Relaxed surfaces of V4Nb5O12 (Pmn21)

Miller indices refer to the conventional cell with roughly a = 8.7 Å, b = 5.0 Å, c = 10.9 Å. A slab's termination, or an adsorbate's site, needn't be the most stable one. Unless it was free, the lattice is the bulk crystal's, which may come from another functional.

A (001) slab (20 Nb, 48 O and 16 V atoms), relaxed in r2SCAN+U with the first 30 atoms held:
84
Lattice="5.0043 0 0 0 17.4196 0 0 0 25.7055" pbc="T T F"
O 2.739 2.946 11.329
O 2.736 5.777 11.334
O 2.739 11.656 11.329
O 2.736 14.487 11.334
O 2.749 0.006 11.361
O 2.749 8.716 11.361
O 0.398 1.477 11.487
O 0.425 4.364 11.469
O 0.401 7.258 11.488
O 0.398 10.187 11.487
O 0.425 13.073 11.469
O 0.401 15.968 11.488
V 1.269 2.916 12.844
V 1.266 5.81 12.839
V 1.269 11.626 12.844
V 1.266 14.52 12.839
V 1.254 0.016 12.866
V 1.254 8.726 12.866
O 2.114 1.433 14.234
O 2.11 4.368 14.21
O 2.111 7.297 14.231
O 2.114 10.143 14.234
O 2.11 13.077 14.21
O 2.111 16.007 14.231
O 4.754 2.9 14.327
O 4.754 5.836 14.327
O 4.754 11.61 14.327
O 4.754 14.546 14.327
O 4.736 0.014 14.363
O 4.736 8.724 14.363
V 3.681 1.502 7.663
V 3.681 7.219 7.662
V 3.691 13.072 7.679
O 2.864 0.055 8.768
O 0.272 1.476 8.82
O 2.858 2.904 8.804
O 2.858 5.818 8.805
O 0.271 7.25 8.82
O 2.865 8.668 8.769
O 2.844 11.7 8.82
O 2.845 14.442 8.821
O 0.273 10.196 8.914
O 0.274 13.073 8.867
O 0.272 15.95 8.913
O 0.317 4.363 8.952
V 1.974 4.363 10.044
Nb 1.989 10.188 10.028
Nb 1.988 15.956 10.027
Nb 1.987 1.478 10.08
Nb 1.986 7.244 10.079
V 1.98 13.072 10.089
Nb 4.478 2.954 10.183
Nb 4.478 5.773 10.184
Nb 4.487 8.737 10.174
Nb 4.476 11.624 10.191
Nb 4.477 14.523 10.193
Nb 4.487 17.409 10.174
Nb 3.013 2.917 15.513
Nb 3.011 5.817 15.51
V 3.026 8.747 15.517
Nb 3.016 11.585 15.513
Nb 3.016 14.57 15.513
V 3.024 17.406 15.515
Nb 0.526 1.447 15.612
Nb 0.527 7.291 15.608
Nb 0.518 13.077 15.611
Nb 0.513 4.37 15.667
Nb 0.532 10.156 15.671
Nb 0.529 15.998 15.669
O 2.241 16.018 16.749
O 2.239 1.426 16.827
O 2.228 4.369 16.779
O 2.237 7.306 16.82
O 2.243 10.135 16.75
O 4.623 0.042 16.893
O 4.636 2.854 16.926
O 4.628 5.898 16.921
O 4.625 8.689 16.892
O 4.639 11.656 16.925
O 2.234 13.076 16.868
O 4.644 14.501 16.924
V 3.784 1.414 18.018
V 3.772 7.328 18.032
V 3.814 13.084 18.04

A (100) slab (40 Nb, 96 O and 32 V atoms), relaxed in r2SCAN+U:
168
Lattice="5.0043 0 0 0 21.7974 0 0 0 30.786" pbc="T T F"
V 3.76 5.525 7.439
O 0.471 9.445 7.442
V 3.76 16.423 7.439
O 0.471 20.343 7.442
O 2.082 1.53 7.52
Nb 0.786 2.935 7.495
O 2.258 4.083 7.503
O 0.367 6.796 7.456
Nb 1.812 8.017 7.489
O 2.082 12.429 7.52
Nb 0.786 13.834 7.495
O 2.258 14.982 7.503
O 0.367 17.695 7.456
Nb 1.812 18.916 7.489
V 1.261 0.034 8.723
O 4.784 1.607 8.741
V 1.261 10.933 8.723
O 4.784 12.505 8.741
O 4.629 4.097 8.809
Nb 4.464 8.211 8.808
O 2.743 9.359 8.815
O 4.629 14.996 8.809
Nb 4.464 19.11 8.808
O 2.743 20.257 8.815
V 3.06 2.693 8.913
O 2.893 6.781 8.892
V 3.06 13.592 8.913
O 2.893 17.68 8.892
O 2.096 1.374 10.292
Nb 0.537 2.797 10.307
O 2.273 3.94 10.336
V 3.751 5.421 10.318
O 0.234 6.924 10.317
Nb 1.983 8.079 10.335
O 0.391 9.509 10.284
O 2.096 12.273 10.292
Nb 0.537 13.696 10.307
O 2.273 14.839 10.336
V 3.751 16.32 10.318
O 0.234 17.823 10.317
Nb 1.983 18.978 10.335
O 0.391 20.408 10.284
O 4.758 1.461 11.74
V 1.259 10.868 11.739
O 4.758 12.359 11.74
V 1.259 21.767 11.739
Nb 3.024 2.626 11.76
O 4.621 4.068 11.762
O 2.891 6.818 11.786
Nb 4.47 8.241 11.762
O 2.732 9.368 11.792
Nb 3.024 13.525 11.76
O 4.621 14.967 11.762
O 2.891 17.717 11.786
Nb 4.47 19.14 11.762
O 2.732 20.267 11.792
O 2.111 1.332 13.217
Nb 0.522 2.768 13.225
O 2.261 3.937 13.233
V 3.754 5.445 13.215
O 0.265 6.948 13.196
V 1.973 8.088 13.211
O 0.423 9.5 13.206
O 2.111 12.231 13.217
Nb 0.522 13.667 13.225
O 2.261 14.836 13.233
V 3.754 16.344 13.215
O 0.265 17.847 13.196
V 1.973 18.986 13.211
O 0.423 20.399 13.206
O 2.892 6.807 14.631
Nb 4.475 8.225 14.637
O 2.738 9.354 14.628
O 2.892 17.706 14.631
Nb 4.475 19.123 14.637
O 2.738 20.252 14.628
O 4.757 1.452 14.693
Nb 3.019 2.62 14.694
O 4.606 4.063 14.682
V 1.269 10.869 14.659
O 4.757 12.351 14.693
Nb 3.019 13.519 14.694
O 4.606 14.962 14.682
V 1.269 21.768 14.659
Nb 0.531 2.779 16.146
V 3.74 5.412 16.129
O 0.251 6.897 16.088
Nb 1.988 8.066 16.093
O 0.396 9.506 16.097
Nb 0.531 13.678 16.146
V 3.74 16.311 16.129
O 0.251 17.796 16.088
Nb 1.988 18.964 16.093
O 0.396 20.405 16.097
O 2.115 1.361 16.155
O 2.27 3.91 16.162
O 2.115 12.259 16.155
O 2.27 14.809 16.162
O 4.741 1.495 17.582
V 3.032 2.636 17.572
O 4.581 4.049 17.582
O 2.894 6.776 17.568
Nb 4.485 8.208 17.559
O 2.746 9.377 17.56
V 1.252 10.89 17.555
O 4.741 12.394 17.582
V 3.032 13.534 17.572
O 4.581 14.948 17.582
O 2.894 17.674 17.568
Nb 4.485 19.107 17.559
O 2.746 20.276 17.56
V 1.252 21.789 17.555
O 2.114 1.36 18.991
Nb 0.534 2.781 19.02
O 2.27 3.907 19
O 0.248 6.898 19.045
Nb 1.984 8.064 19.027
O 0.391 9.506 19.012
O 2.114 12.258 18.991
Nb 0.534 13.68 19.02
O 2.27 14.805 19
O 0.248 17.797 19.045
Nb 1.984 18.962 19.027
O 0.391 20.404 19.012
V 3.739 5.415 19.055
V 3.739 16.314 19.055
V 1.256 10.863 20.443
V 1.256 21.762 20.443
O 4.766 1.456 20.456
Nb 3.017 2.613 20.453
O 4.612 4.044 20.496
O 2.89 6.818 20.505
Nb 4.472 8.236 20.477
O 2.727 9.373 20.463
O 4.766 12.355 20.456
Nb 3.017 13.511 20.453
O 4.612 14.943 20.496
O 2.89 17.716 20.505
Nb 4.472 19.135 20.477
O 2.727 20.272 20.463
O 2.107 1.305 21.886
V 1.959 8.117 21.89
O 0.411 9.512 21.924
O 2.107 12.204 21.886
V 1.959 19.016 21.89
O 0.411 20.411 21.924
Nb 0.535 2.727 21.977
O 2.254 3.875 21.976
O 0.212 7.033 22.041
Nb 0.535 13.625 21.977
O 2.254 14.774 21.976
O 0.212 17.931 22.041
V 3.731 5.455 22.06
V 3.731 16.354 22.06
O 4.629 1.294 23.325
Nb 3.188 2.518 23.294
O 4.506 3.962 23.329
O 2.895 6.935 23.287
Nb 4.2 8.346 23.284
O 2.767 9.519 23.304
V 1.22 10.889 23.307
O 4.629 12.193 23.325
Nb 3.188 13.416 23.294
O 4.506 14.861 23.329
O 2.895 17.833 23.287
Nb 4.2 19.245 23.284
O 2.767 20.417 23.304
V 1.22 21.788 23.307

A (001) slab (20 Nb, 48 O and 16 V atoms), relaxed in r2SCAN+U with the first 42 atoms held:
84
Lattice="5.0043 0 0 0 17.4196 0 0 0 24.3346" pbc="T T F"
O 2.749 0.006 9.99
O 2.739 2.946 9.958
O 2.736 5.777 9.963
O 2.749 8.716 9.99
O 2.739 11.656 9.958
O 2.736 14.487 9.963
O 0.398 1.477 10.116
O 0.425 4.364 10.098
O 0.401 7.258 10.117
O 0.398 10.187 10.116
O 0.425 13.073 10.098
O 0.401 15.968 10.117
V 1.254 0.016 11.495
V 1.269 2.916 11.474
V 1.266 5.81 11.468
V 1.254 8.726 11.495
V 1.269 11.626 11.474
V 1.266 14.52 11.468
O 2.11 4.368 12.839
O 2.11 13.077 12.839
O 2.114 1.433 12.863
O 2.111 7.297 12.86
O 2.114 10.143 12.863
O 2.111 16.007 12.86
O 4.736 0.014 12.992
O 4.754 2.9 12.956
O 4.754 5.836 12.956
O 4.736 8.724 12.992
O 4.754 11.61 12.956
O 4.754 14.546 12.956
V 3.029 0.013 14.135
Nb 3.016 2.896 14.125
Nb 3.015 5.837 14.125
V 3.029 8.723 14.135
Nb 3.016 11.606 14.125
Nb 3.015 14.546 14.125
Nb 0.529 1.447 14.279
Nb 0.516 4.368 14.272
Nb 0.529 7.291 14.277
Nb 0.529 10.157 14.279
Nb 0.516 13.078 14.272
Nb 0.529 16 14.277
O 2.849 0.011 7.538
O 2.849 8.721 7.538
O 0.302 1.509 7.595
O 2.84 2.941 7.568
O 0.371 4.358 7.645
O 2.839 5.774 7.572
O 0.3 7.213 7.597
O 0.302 10.219 7.595
O 2.84 11.651 7.568
O 0.371 13.068 7.645
O 2.839 14.484 7.572
O 0.3 15.923 7.597
Nb 2 1.457 8.667
V 2.035 4.364 8.698
Nb 2.009 7.271 8.67
Nb 2 10.167 8.667
V 2.035 13.074 8.698
Nb 2.009 15.981 8.67
Nb 4.49 0.004 8.779
Nb 4.437 2.954 8.766
Nb 4.439 5.783 8.776
Nb 4.49 8.714 8.779
Nb 4.437 11.664 8.766
Nb 4.439 14.493 8.776
O 2.269 1.422 15.42
O 2.267 7.303 15.417
O 2.269 10.131 15.42
O 2.267 16.013 15.417
O 4.588 0.023 15.54
O 2.256 4.361 15.452
O 4.588 8.732 15.54
O 2.256 13.071 15.452
O 4.608 2.917 15.561
O 4.61 5.852 15.557
O 4.608 11.627 15.561
O 4.61 14.561 15.557
V 3.638 1.286 16.945
V 3.638 9.995 16.945
V 3.655 4.207 16.973
V 3.633 7.132 16.952
V 3.655 12.916 16.973
V 3.633 15.842 16.952

A (101) slab (20 Nb, 48 O and 16 V atoms, net moment 4 μB), relaxed in r2SCAN+U with the first 32 atoms held:
84
Lattice="5.0043 0 0 0 13.958 0 0 0 28.0654" pbc="T T F"
Nb 3.016 6.944 11.617
Nb 1.988 13.923 11.617
O 2.114 5.045 11.971
O 2.891 12.024 11.971
V 1.254 3.092 12.223
V 3.751 10.071 12.223
O 0.401 1.099 12.508
O 4.603 8.078 12.508
Nb 0.529 6.16 12.845
Nb 4.476 13.139 12.845
O 4.736 4.259 13.16
O 0.268 11.238 13.16
O 2.736 0.053 13.568
O 2.268 7.032 13.568
V 3.029 5.151 13.875
V 1.975 12.13 13.875
O 2.111 3.265 14.191
O 2.893 10.244 14.191
V 1.266 1.249 14.483
V 3.738 8.228 14.483
O 4.579 6.254 14.756
O 0.425 13.233 14.756
Nb 0.529 4.367 15.082
Nb 4.475 11.346 15.082
O 4.754 2.427 15.392
O 0.251 9.406 15.392
O 2.266 5.26 15.775
O 2.739 12.239 15.775
Nb 3.015 3.34 16.122
Nb 1.99 10.319 16.122
O 2.11 1.418 16.466
O 2.894 8.397 16.466
O 3.115 1.697 7.544
O 1.889 8.676 7.544
V 0.995 6.644 7.841
V 4.009 13.623 7.841
O 0.321 4.745 8.013
O 4.684 11.724 8.013
Nb 4.454 2.951 8.37
Nb 0.551 9.93 8.37
O 0.349 1.002 8.562
O 4.655 7.981 8.562
O 2.844 3.74 9.143
O 2.16 10.719 9.143
Nb 2.068 1.852 9.341
Nb 2.936 8.831 9.341
O 2.068 6.877 9.647
O 2.936 13.856 9.647
V 1.288 4.879 9.917
V 3.717 11.858 9.917
O 0.44 2.948 10.245
O 4.564 9.927 10.245
Nb 4.521 1.014 10.569
Nb 0.483 7.993 10.569
O 4.751 6.041 10.877
O 0.254 13.02 10.877
O 2.774 1.901 11.325
O 2.23 8.88 11.325
V 3.734 6.423 16.712
V 1.27 13.402 16.712
O 4.599 4.461 17.035
O 0.405 11.44 17.035
Nb 0.532 2.535 17.35
Nb 4.473 9.514 17.35
O 4.754 0.59 17.671
O 0.251 7.569 17.671
O 2.283 3.455 18.117
O 2.722 10.434 18.117
Nb 3.032 1.501 18.446
Nb 1.972 8.48 18.446
O 2.936 6.518 18.682
O 2.069 13.497 18.682
V 3.877 4.595 19.059
V 1.127 11.574 19.059
O 4.662 2.586 19.272
O 0.342 9.565 19.272
Nb 0.565 0.709 19.585
Nb 4.44 7.688 19.585
O 4.937 5.838 20.287
O 0.068 12.817 20.287
O 2.146 1.404 20.43
V 1.786 6.533 20.392
O 2.858 8.383 20.43
V 3.218 13.512 20.392

A (103) slab (40 Nb, 96 O and 32 V atoms), relaxed in r2SCAN+U with the first 70 atoms held:
168
Lattice="5.0043 0 0 0 28.321 0 0 0 28.7994" pbc="T T F"
V 3.751 6.133 11.634
V 1.254 20.293 11.634
Nb 1.99 12.518 11.821
Nb 3.015 26.678 11.821
O 0.25 9.357 11.872
O 4.754 23.518 11.872
O 4.579 1.569 12.022
O 0.425 15.73 12.022
O 2.266 0.207 12.439
O 2.891 7.968 12.35
O 2.739 14.368 12.439
O 2.114 22.128 12.35
Nb 4.488 11.219 12.522
Nb 0.516 25.379 12.522
V 3.738 3.432 12.731
V 1.266 17.592 12.731
O 0.268 6.707 13.016
Nb 1.988 9.803 12.952
O 4.736 20.868 13.016
Nb 3.016 23.964 12.952
O 0.398 13.072 13.15
O 4.607 27.233 13.15
O 2.893 5.34 13.442
O 2.111 19.5 13.442
O 2.749 11.666 13.6
O 2.255 25.827 13.6
Nb 4.476 8.526 13.652
Nb 0.529 22.686 13.652
V 3.735 0.762 13.849
V 1.269 14.923 13.849
O 0.251 4.028 14.094
V 1.975 7.146 14.071
O 4.754 18.189 14.094
V 3.029 21.307 14.071
O 0.401 10.369 14.278
O 4.603 24.53 14.278
O 2.894 2.628 14.551
O 2.11 16.788 14.551
O 2.736 8.943 14.706
O 2.268 23.104 14.706
Nb 4.475 5.879 14.753
Nb 0.529 20.039 14.753
V 1.254 12.254 14.985
V 3.751 26.415 14.985
O 0.25 1.318 15.224
Nb 1.99 4.479 15.173
O 4.754 15.479 15.224
Nb 3.015 18.639 15.173
O 0.425 7.691 15.374
O 4.579 21.851 15.374
O 2.114 14.089 15.702
O 2.891 28.249 15.702
O 2.739 6.329 15.791
O 2.266 20.489 15.791
Nb 4.488 3.18 15.874
Nb 0.516 17.34 15.874
V 1.266 9.553 16.082
V 3.738 23.714 16.082
Nb 1.988 1.764 16.304
Nb 3.016 15.925 16.304
O 4.736 12.829 16.367
O 0.268 26.989 16.367
O 0.398 5.033 16.501
O 4.607 19.193 16.501
O 2.111 11.461 16.794
O 2.893 25.622 16.794
Nb 4.476 0.487 17.004
O 2.749 3.627 16.952
Nb 0.529 14.647 17.004
O 2.255 17.788 16.952
O 4.293 7.099 7.289
O 0.711 21.26 7.289
O 2.111 4.617 7.917
O 2.893 18.777 7.917
V 1.268 0.035 8.362
V 3.737 14.195 8.362
Nb 2.935 6.353 8.453
Nb 0.502 8.077 8.51
Nb 2.07 20.513 8.453
Nb 4.503 22.237 8.51
O 4.726 3.225 8.554
O 0.279 17.385 8.554
O 4.69 9.815 8.798
O 0.315 23.975 8.798
O 2.149 1.802 9.082
Nb 0.53 5.023 9.128
O 2.856 15.962 9.082
Nb 4.475 19.184 9.128
O 2.271 8.195 9.222
O 2.733 22.356 9.222
V 3.871 11.5 9.364
V 1.133 25.661 9.364
Nb 3.004 3.669 9.58
Nb 2 17.829 9.58
O 4.738 0.575 9.655
O 0.266 14.736 9.655
O 4.58 6.894 9.859
O 0.425 21.054 9.859
O 2.891 13.377 10.097
O 2.114 27.537 10.097
Nb 0.526 2.402 10.283
O 2.226 5.531 10.259
Nb 4.479 16.563 10.283
O 2.778 19.691 10.258
V 3.774 8.823 10.463
V 1.23 22.983 10.463
V 3.02 1.034 10.736
O 0.256 12.076 10.742
V 1.984 15.195 10.736
O 4.748 26.236 10.742
O 4.589 4.249 10.908
O 0.415 18.409 10.908
O 2.909 10.67 11.166
O 2.095 24.83 11.166
O 2.26 2.829 11.358
Nb 4.479 13.925 11.409
O 2.744 16.99 11.358
Nb 0.526 28.086 11.409
V 1.245 6.908 17.166
V 3.759 21.068 17.166
V 3.029 13.266 17.423
V 1.975 27.426 17.423
O 4.741 10.143 17.453
O 0.264 24.303 17.453
O 0.406 2.314 17.659
O 4.598 16.474 17.659
O 2.094 8.748 17.931
O 2.91 22.908 17.931
O 2.741 0.899 18.062
Nb 0.521 11.992 18.095
O 2.263 15.06 18.062
Nb 4.483 26.153 18.095
V 1.245 4.205 18.364
V 3.759 18.366 18.364
O 4.721 7.438 18.564
Nb 3.005 10.586 18.561
O 0.284 21.599 18.564
Nb 2 24.746 18.561
O 4.569 13.829 18.729
O 0.436 27.99 18.729
O 2.084 6.076 18.901
O 2.92 20.236 18.901
Nb 0.489 9.3 19.247
O 2.257 12.455 19.161
Nb 4.515 23.461 19.247
O 2.747 26.616 19.161
V 1.45 1.63 19.433
V 3.554 15.791 19.433
Nb 2.994 7.894 19.696
Nb 2.01 22.055 19.696
O 4.863 4.827 19.775
O 4.616 11.201 19.801
O 0.141 18.987 19.775
O 0.389 25.362 19.801
O 2.242 3.31 19.974
O 2.762 17.471 19.974
V 3.063 4.967 20.284
Nb 0.539 6.628 20.319
O 2.213 9.705 20.283
V 1.941 19.127 20.284
Nb 4.465 20.788 20.319
O 2.791 23.865 20.283
V 3.725 13 20.459
V 1.279 27.16 20.459
O 4.646 8.276 20.905
O 0.359 22.436 20.905
O 2.181 6.498 21.331
O 2.823 20.659 21.331

A (103) slab (40 Nb, 96 O and 32 V atoms), relaxed in r2SCAN+U with the first 70 atoms held:
168
Lattice="5.0043 0 0 0 28.321 0 0 0 28.7994" pbc="T T F"
V 3.751 6.133 11.634
V 1.254 20.293 11.634
Nb 1.99 12.518 11.821
Nb 3.015 26.678 11.821
O 0.25 9.357 11.872
O 4.754 23.518 11.872
O 4.579 1.569 12.022
O 0.425 15.73 12.022
O 2.266 0.207 12.439
O 2.891 7.968 12.35
O 2.739 14.368 12.439
O 2.114 22.128 12.35
Nb 4.488 11.219 12.522
Nb 0.516 25.379 12.522
V 3.738 3.432 12.731
V 1.266 17.592 12.731
O 0.268 6.707 13.016
Nb 1.988 9.803 12.952
O 4.736 20.868 13.016
Nb 3.016 23.964 12.952
O 0.398 13.072 13.15
O 4.607 27.233 13.15
O 2.893 5.34 13.442
O 2.111 19.5 13.442
O 2.749 11.666 13.6
O 2.255 25.827 13.6
Nb 4.476 8.526 13.652
Nb 0.529 22.686 13.652
V 3.735 0.762 13.849
V 1.269 14.923 13.849
O 0.251 4.028 14.094
V 1.975 7.146 14.071
O 4.754 18.189 14.094
V 3.029 21.307 14.071
O 0.401 10.369 14.278
O 4.603 24.53 14.278
O 2.894 2.628 14.551
O 2.11 16.788 14.551
O 2.736 8.943 14.706
O 2.268 23.104 14.706
Nb 4.475 5.879 14.753
Nb 0.529 20.039 14.753
V 1.254 12.254 14.985
V 3.751 26.415 14.985
O 0.25 1.318 15.224
Nb 1.99 4.479 15.173
O 4.754 15.479 15.224
Nb 3.015 18.639 15.173
O 0.425 7.691 15.374
O 4.579 21.851 15.374
O 2.114 14.089 15.702
O 2.891 28.249 15.702
O 2.739 6.329 15.791
O 2.266 20.489 15.791
Nb 4.488 3.18 15.874
Nb 0.516 17.34 15.874
V 1.266 9.553 16.082
V 3.738 23.714 16.082
Nb 1.988 1.764 16.304
Nb 3.016 15.925 16.304
O 4.736 12.829 16.367
O 0.268 26.989 16.367
O 0.398 5.033 16.501
O 4.607 19.193 16.501
O 2.111 11.461 16.794
O 2.893 25.622 16.794
Nb 4.476 0.487 17.004
O 2.749 3.627 16.952
Nb 0.529 14.647 17.004
O 2.255 17.788 16.952
O 4.294 7.098 7.29
O 0.711 21.258 7.29
O 2.111 4.617 7.917
O 2.893 18.778 7.917
V 1.267 0.034 8.362
V 3.737 14.194 8.362
Nb 2.934 6.353 8.453
Nb 0.502 8.076 8.51
Nb 2.07 20.513 8.453
Nb 4.502 22.237 8.51
O 4.725 3.225 8.554
O 0.279 17.386 8.554
O 4.689 9.813 8.799
O 0.315 23.974 8.799
O 2.148 1.802 9.082
Nb 0.529 5.023 9.128
O 2.856 15.963 9.082
Nb 4.475 19.183 9.128
O 2.271 8.195 9.223
O 2.733 22.355 9.223
V 3.871 11.501 9.363
V 1.133 25.661 9.363
Nb 3.003 3.669 9.581
Nb 2.001 17.829 9.581
O 4.738 0.576 9.655
O 0.266 14.736 9.655
O 4.58 6.894 9.859
O 0.425 21.054 9.859
O 2.891 13.377 10.097
O 2.114 27.538 10.097
Nb 0.526 2.402 10.283
O 2.226 5.531 10.259
Nb 4.479 16.563 10.283
O 2.778 19.691 10.259
V 3.774 8.823 10.464
V 1.231 22.984 10.464
V 3.02 1.034 10.736
O 0.256 12.076 10.742
V 1.984 15.195 10.736
O 4.748 26.236 10.742
O 4.589 4.249 10.908
O 0.416 18.409 10.908
O 2.91 10.67 11.166
O 2.095 24.831 11.166
O 2.26 2.829 11.358
Nb 4.479 13.925 11.409
O 2.744 16.99 11.358
Nb 0.526 28.085 11.409
V 1.244 6.915 17.173
V 3.76 21.075 17.173
V 3.028 13.267 17.421
V 1.976 27.427 17.421
O 4.738 10.145 17.456
O 0.266 24.305 17.456
O 0.405 2.302 17.659
O 4.599 16.463 17.659
O 2.091 8.751 17.925
O 2.913 22.911 17.925
O 2.741 0.896 18.067
Nb 0.52 11.985 18.09
O 2.263 15.057 18.067
Nb 4.484 26.145 18.09
V 1.241 4.202 18.372
V 3.763 18.363 18.372
O 4.705 7.451 18.539
O 0.299 21.611 18.539
Nb 2.996 10.568 18.571
Nb 2.009 24.729 18.571
O 4.564 13.831 18.743
O 0.441 27.992 18.743
O 2.052 6.066 18.903
O 2.952 20.227 18.903
O 2.24 12.467 19.173
O 2.764 26.628 19.173
Nb 0.493 9.291 19.253
Nb 4.511 23.451 19.253
V 1.483 1.702 19.413
V 3.521 15.863 19.413
Nb 2.998 7.86 19.707
Nb 2.006 22.02 19.707
O 4.855 4.79 19.779
O 4.62 11.208 19.815
O 0.149 18.951 19.779
O 0.385 25.369 19.815
O 2.255 3.29 19.991
O 2.749 17.45 19.991
V 3.071 5.03 20.319
Nb 0.49 6.62 20.293
O 2.206 9.719 20.286
V 1.933 19.191 20.319
Nb 4.514 20.78 20.293
O 2.798 23.879 20.286
V 3.727 12.925 20.4
V 1.277 27.085 20.4
O 4.634 8.308 20.888
O 0.37 22.468 20.888
O 2.117 6.506 21.344
O 2.888 20.667 21.344
